Relaxed structures: P4mm BaTiO3(100) on Pnma BiCuS2(001)

3 cells of BaTiO3(100) on 2 of BiCuS2(001), with [010] along [010]; the film is strained by +2.0% and −2.1% in the plane and +0.5% along its normal. The learned potential PET-MAD placed the film on the substrate, for up to three pairs of terminations. DFT then relaxed up to 6 Å on each side of the interface, with the rest of the substrate held and the rest of the film rigid, and the same atoms of each slab alone.

The interface (15 Ba, 16 Bi, 16 Cu, 45 O, 32 S and 15 Ti atoms), relaxed in r2SCAN+rVV10:
139
Lattice="3.8918 0 0 0 12.3573 0 0 0 60.48" pbc="T T F"
S 2.918 5.334 6.553
S 2.918 11.513 6.553
Cu 2.921 1.258 7.248
Cu 2.921 7.437 7.248
S 0.976 2.244 7.729
S 0.976 8.422 7.729
Bi 0.972 4.765 8.252
Bi 0.972 10.944 8.252
Bi 2.916 1.469 10.229
Bi 2.916 7.648 10.229
S 2.918 3.982 10.706
S 2.918 10.161 10.706
Cu 0.973 4.657 11.767
Cu 0.973 10.836 11.767
S 0.973 0.754 11.882
S 0.973 6.933 11.882
S 0.973 3.844 13.899
S 0.973 10.022 13.899
Cu 0.973 1.568 14.013
Cu 0.973 7.747 14.013
S 2.919 0.854 15.064
S 2.919 7.033 15.064
Bi 2.919 4.52 15.596
Bi 2.919 10.699 15.596
Bi 0.973 1.659 17.376
Bi 0.973 7.837 17.376
S 0.973 5.324 17.908
S 0.973 11.503 17.908
Cu 2.919 4.611 18.959
Cu 2.919 10.789 18.959
S 2.919 2.335 19.074
S 2.919 8.514 19.074
S 2.919 5.424 21.091
S 2.919 11.603 21.091
Cu 2.919 1.521 21.206
Cu 2.919 7.7 21.206
S 0.973 2.235 22.256
S 0.973 8.414 22.256
Bi 0.973 4.748 22.789
Bi 0.973 10.927 22.789
Bi 2.919 1.431 24.568
Bi 2.919 7.609 24.568
S 2.919 3.944 25.101
S 2.919 10.122 25.101
Cu 0.973 4.657 26.151
Cu 0.973 10.836 26.151
S 0.973 0.754 26.266
S 0.973 6.933 26.266
S 0.973 3.844 28.283
S 0.973 10.022 28.283
Cu 0.973 1.568 28.398
Cu 0.973 7.747 28.398
S 2.919 0.838 29.419
S 2.919 7.007 29.391
Bi 2.919 10.702 29.941
Bi 2.919 4.528 30.027
Bi 0.973 1.737 31.702
Bi 0.973 7.774 31.678
S 0.974 5.359 32.505
S 0.973 11.616 32.519
Cu 2.919 10.607 32.826
S 2.919 2.535 33.281
S 2.919 8.456 33.36
Cu 2.92 4.791 33.874
O 2.921 5.014 35.787
Ba 0.975 2.775 36.033
Ba 0.975 6.99 35.957
Ba 0.975 11.081 36.033
O 2.921 0.797 36.104
O 2.921 9.184 36.107
O 0.975 5.012 37.843
Ti 2.921 0.674 37.949
O 2.921 3.03 37.896
Ti 2.921 4.878 37.949
O 2.921 7.059 37.895
Ti 2.921 8.96 37.935
O 0.975 0.869 38.008
O 0.975 9.085 38.001
O 2.921 11.183 38.005
O 2.921 4.974 39.894
O 2.921 0.886 40.007
Ba 0.975 2.813 39.957
Ba 0.975 6.992 39.956
O 2.921 9.075 40.005
Ba 0.975 11.067 39.994
Ti 2.922 0.698 41.957
O 0.975 0.889 41.956
O 2.921 3.004 41.957
Ti 2.922 4.817 41.957
O 0.975 5.008 41.956
O 2.921 7.123 41.957
Ti 2.922 8.936 41.957
O 0.975 9.128 41.956
O 2.921 11.242 41.957
O 2.921 0.859 43.954
Ba 0.976 2.835 43.954
O 2.921 4.978 43.954
Ba 0.976 6.955 43.954
O 2.921 9.098 43.954
Ba 0.976 11.074 43.954
Ti 2.922 0.698 45.954
O 0.975 0.889 45.953
O 2.921 3.004 45.953
Ti 2.922 4.817 45.954
O 0.975 5.008 45.953
O 2.921 7.123 45.953
Ti 2.922 8.936 45.954
O 0.975 9.128 45.953
O 2.921 11.242 45.953
O 2.921 0.859 47.951
Ba 0.976 2.835 47.951
O 2.921 4.978 47.951
Ba 0.976 6.955 47.951
O 2.921 9.098 47.951
Ba 0.976 11.074 47.951
Ti 2.912 0.699 49.92
O 0.981 0.896 49.939
O 2.923 3.009 49.934
Ti 2.912 4.819 49.92
O 0.981 5.015 49.939
O 2.923 7.128 49.934
Ti 2.912 8.938 49.92
O 0.981 9.134 49.939
O 2.923 11.247 49.934
O 2.924 0.865 51.93
O 2.924 4.984 51.93
O 2.924 9.104 51.93
Ba 0.976 2.843 52.011
Ba 0.976 6.962 52.011
Ba 0.976 11.081 52.011
Ti 2.918 0.706 53.811
Ti 2.918 4.825 53.811
Ti 2.918 8.944 53.811
O 2.926 3.064 53.896
O 2.926 7.183 53.896
O 2.926 11.303 53.896
O 0.983 0.933 53.973
O 0.983 5.052 53.973
O 0.983 9.171 53.973

The strained slab of P4mm BaTiO3(100) alone (15 Ba, 45 O and 15 Ti atoms), relaxed in r2SCAN+rVV10:
75
Lattice="3.8918 0 0 0 12.3573 0 0 0 32" pbc="T T F"
O 2.922 0.844 7.026
O 2.922 4.963 7.026
O 2.923 9.082 7.026
Ba 0.976 2.809 7.066
Ba 0.975 6.928 7.066
Ba 0.975 11.047 7.066
Ti 2.921 0.702 8.927
O 2.922 2.946 8.932
Ti 2.922 4.822 8.927
O 2.922 7.065 8.932
Ti 2.92 8.941 8.927
O 2.922 11.184 8.932
O 0.976 0.851 8.955
O 0.976 4.97 8.955
O 0.977 9.089 8.955
O 2.922 0.838 10.969
Ba 0.976 2.82 10.982
O 2.922 4.957 10.969
Ba 0.976 6.939 10.982
O 2.922 9.076 10.969
Ba 0.976 11.059 10.982
Ti 2.923 0.679 12.954
O 0.976 0.871 12.953
O 2.922 2.986 12.954
Ti 2.923 4.799 12.954
O 0.976 4.99 12.953
O 2.922 7.105 12.954
Ti 2.923 8.918 12.954
O 0.976 9.109 12.953
O 2.922 11.224 12.954
O 2.922 0.841 14.951
Ba 0.977 2.817 14.951
O 2.922 4.96 14.951
Ba 0.977 6.936 14.951
O 2.922 9.079 14.951
Ba 0.977 11.055 14.951
O 0.976 0.871 16.949
O 2.922 2.986 16.95
O 0.976 4.99 16.949
O 2.922 7.105 16.95
O 0.976 9.109 16.949
O 2.922 11.224 16.95
Ti 2.923 0.679 16.951
Ti 2.923 4.799 16.951
Ti 2.923 8.918 16.951
O 2.922 0.841 18.947
Ba 0.977 2.817 18.948
O 2.922 4.96 18.947
Ba 0.977 6.936 18.948
O 2.922 9.079 18.947
Ba 0.977 11.055 18.948
Ti 2.913 0.681 20.916
O 0.982 0.878 20.936
O 2.924 2.99 20.931
Ti 2.913 4.8 20.916
O 0.982 4.997 20.936
O 2.924 7.11 20.931
Ti 2.913 8.919 20.916
O 0.982 9.116 20.936
O 2.924 11.229 20.931
O 2.925 0.847 22.927
O 2.925 4.966 22.927
O 2.925 9.085 22.927
Ba 0.977 2.824 23.007
Ba 0.977 6.944 23.007
Ba 0.977 11.063 23.007
Ti 2.919 0.688 24.808
Ti 2.919 4.807 24.808
Ti 2.919 8.926 24.808
O 2.927 3.046 24.893
O 2.927 7.165 24.893
O 2.927 11.284 24.893
O 0.984 0.915 24.97
O 0.984 5.034 24.97
O 0.984 9.153 24.97

The interface (15 Ba, 16 Bi, 16 Cu, 45 O, 32 S and 15 Ti atoms), relaxed in r2SCAN+rVV10:
139
Lattice="3.8918 0 0 0 12.3573 0 0 0 60.48" pbc="T T F"
S 2.918 5.334 6.658
S 2.918 11.513 6.658
Cu 2.921 1.258 7.353
Cu 2.921 7.437 7.353
S 0.976 2.244 7.834
S 0.976 8.422 7.834
Bi 0.972 4.765 8.357
Bi 0.972 10.944 8.357
Bi 2.916 1.469 10.335
Bi 2.916 7.648 10.335
S 2.918 3.982 10.811
S 2.918 10.161 10.811
Cu 0.973 4.657 11.872
Cu 0.973 10.836 11.872
S 0.973 0.754 11.987
S 0.973 6.933 11.987
S 0.973 3.844 14.004
S 0.973 10.022 14.004
Cu 0.973 1.568 14.119
Cu 0.973 7.747 14.119
S 2.919 0.854 15.169
S 2.919 7.033 15.169
Bi 2.919 4.52 15.702
Bi 2.919 10.699 15.702
Bi 0.973 1.659 17.481
Bi 0.973 7.837 17.481
S 0.973 5.324 18.014
S 0.973 11.503 18.014
Cu 2.919 4.611 19.064
Cu 2.919 10.789 19.064
S 2.919 2.335 19.179
S 2.919 8.514 19.179
S 2.919 5.424 21.196
S 2.919 11.603 21.196
Cu 2.919 1.521 21.311
Cu 2.919 7.7 21.311
S 0.973 2.235 22.361
S 0.973 8.414 22.361
Bi 0.973 4.748 22.894
Bi 0.973 10.927 22.894
Bi 2.919 1.431 24.673
Bi 2.919 7.609 24.673
S 2.919 3.944 25.206
S 2.919 10.122 25.206
Cu 0.973 4.657 26.256
Cu 0.973 10.836 26.256
S 0.973 0.754 26.371
S 0.973 6.933 26.371
S 0.973 3.844 28.388
S 0.973 10.022 28.388
Cu 0.973 1.568 28.503
Cu 0.973 7.747 28.503
S 2.918 0.833 29.5
S 2.919 7.028 29.549
Bi 2.916 4.527 30.054
Bi 2.922 10.701 30.118
Bi 0.976 1.619 31.782
Bi 0.986 7.864 31.872
S 0.969 11.531 32.46
S 1.002 5.371 32.601
Cu 2.95 4.381 33.023
S 2.926 8.791 33.388
S 2.924 2.189 33.476
Cu 2.923 11.076 33.746
O 2.878 11.489 35.663
O 0.947 1.071 35.913
O 0.935 9.09 35.889
Ti 2.786 0.945 35.96
O 0.88 5.048 35.995
O 2.838 7.043 36.047
Ti 2.811 8.79 35.965
O 2.851 3.097 36.137
Ti 2.88 4.89 36.153
Ba 0.897 11.13 37.68
O 2.861 0.867 37.896
Ba 0.905 2.884 37.934
O 2.862 9.149 37.869
O 2.846 5.051 38.005
Ba 0.898 7.012 37.951
Ti 2.85 0.707 39.905
O 0.908 0.906 39.914
O 2.851 3.04 39.945
O 2.85 7.194 39.933
Ti 2.848 9.023 39.914
O 0.909 9.191 39.893
O 2.853 11.255 39.895
Ti 2.852 4.855 39.979
O 0.904 5.048 39.959
O 2.852 0.903 41.911
Ba 0.906 2.879 41.911
O 2.852 5.022 41.911
Ba 0.906 6.998 41.911
O 2.852 9.141 41.911
Ba 0.906 11.117 41.911
Ti 2.852 0.741 43.91
O 0.905 0.933 43.909
O 2.851 3.047 43.909
Ti 2.852 4.86 43.91
O 0.905 5.052 43.909
O 2.851 7.167 43.909
Ti 2.852 8.979 43.91
O 0.905 9.171 43.909
O 2.851 11.286 43.909
O 2.852 0.903 45.907
Ba 0.906 2.879 45.907
O 2.852 5.022 45.907
Ba 0.906 6.998 45.907
O 2.852 9.141 45.907
Ba 0.906 11.117 45.907
Ti 2.852 0.741 47.906
O 0.905 0.933 47.905
O 2.851 3.047 47.906
Ti 2.852 4.86 47.906
O 0.905 5.052 47.905
O 2.851 7.167 47.906
Ti 2.852 8.979 47.906
O 0.905 9.171 47.905
O 2.851 11.286 47.906
O 2.852 0.9 49.884
Ba 0.907 2.878 49.877
O 2.852 5.019 49.884
Ba 0.907 6.997 49.877
O 2.852 9.138 49.884
Ba 0.907 11.116 49.877
Ti 2.85 0.763 51.933
O 0.906 0.914 51.903
O 2.851 3.007 51.933
Ti 2.85 4.882 51.933
O 0.906 5.033 51.903
O 2.851 7.126 51.933
Ti 2.85 9.001 51.933
O 0.906 9.152 51.903
O 2.851 11.245 51.933
O 2.85 0.909 53.83
Ba 0.908 2.866 53.792
O 2.85 5.028 53.83
Ba 0.908 6.985 53.792
O 2.85 9.147 53.83
Ba 0.908 11.104 53.792

The strained slab of P4mm BaTiO3(100) alone (15 Ba, 45 O and 15 Ti atoms), relaxed in r2SCAN+rVV10:
75
Lattice="3.8918 0 0 0 12.3573 0 0 0 32" pbc="T T F"
O 0.909 0.98 7.042
O 0.909 5.099 7.042
O 0.909 9.218 7.042
O 2.854 3.11 7.106
O 2.854 7.229 7.106
O 2.854 11.348 7.106
Ti 2.854 0.752 7.19
Ti 2.854 4.871 7.19
Ti 2.854 8.991 7.19
Ba 0.908 2.89 8.986
Ba 0.908 7.009 8.986
Ba 0.908 11.128 8.986
O 2.854 0.909 9.068
O 2.854 5.028 9.068
O 2.854 9.147 9.068
Ti 2.853 0.743 11.081
O 0.908 0.934 11.064
O 2.854 3.047 11.067
Ti 2.853 4.862 11.081
O 0.908 5.053 11.064
O 2.854 7.166 11.067
Ti 2.853 8.981 11.081
O 0.908 9.172 11.064
O 2.854 11.285 11.067
O 2.853 0.903 13.051
Ba 0.908 2.879 13.051
O 2.853 5.022 13.051
Ba 0.908 6.998 13.051
O 2.853 9.141 13.051
Ba 0.908 11.117 13.051
O 0.907 0.933 15.049
O 2.853 3.048 15.05
O 0.907 5.052 15.049
O 2.853 7.167 15.05
O 0.907 9.171 15.049
O 2.853 11.286 15.05
Ti 2.854 0.741 15.05
Ti 2.854 4.86 15.05
Ti 2.854 8.979 15.05
O 2.853 0.903 17.047
Ba 0.908 2.879 17.047
O 2.853 5.022 17.047
Ba 0.908 6.998 17.047
O 2.853 9.141 17.047
Ba 0.908 11.117 17.047
Ti 2.854 0.741 19.047
O 0.907 0.933 19.046
O 2.853 3.048 19.046
Ti 2.854 4.86 19.047
O 0.907 5.052 19.046
O 2.853 7.167 19.046
Ti 2.854 8.979 19.047
O 0.907 9.171 19.046
O 2.853 11.286 19.046
O 2.854 0.9 21.024
Ba 0.908 2.878 21.018
O 2.854 5.019 21.024
Ba 0.908 6.997 21.018
O 2.854 9.139 21.024
Ba 0.908 11.116 21.018
O 0.907 0.914 23.043
O 0.907 5.033 23.043
O 0.907 9.152 23.043
Ti 2.852 0.763 23.073
O 2.853 3.007 23.073
Ti 2.852 4.882 23.073
O 2.853 7.126 23.073
Ti 2.852 9.001 23.073
O 2.853 11.245 23.073
Ba 0.91 2.866 24.933
Ba 0.91 6.985 24.933
Ba 0.91 11.104 24.933
O 2.852 0.909 24.97
O 2.852 5.028 24.97
O 2.852 9.147 24.97
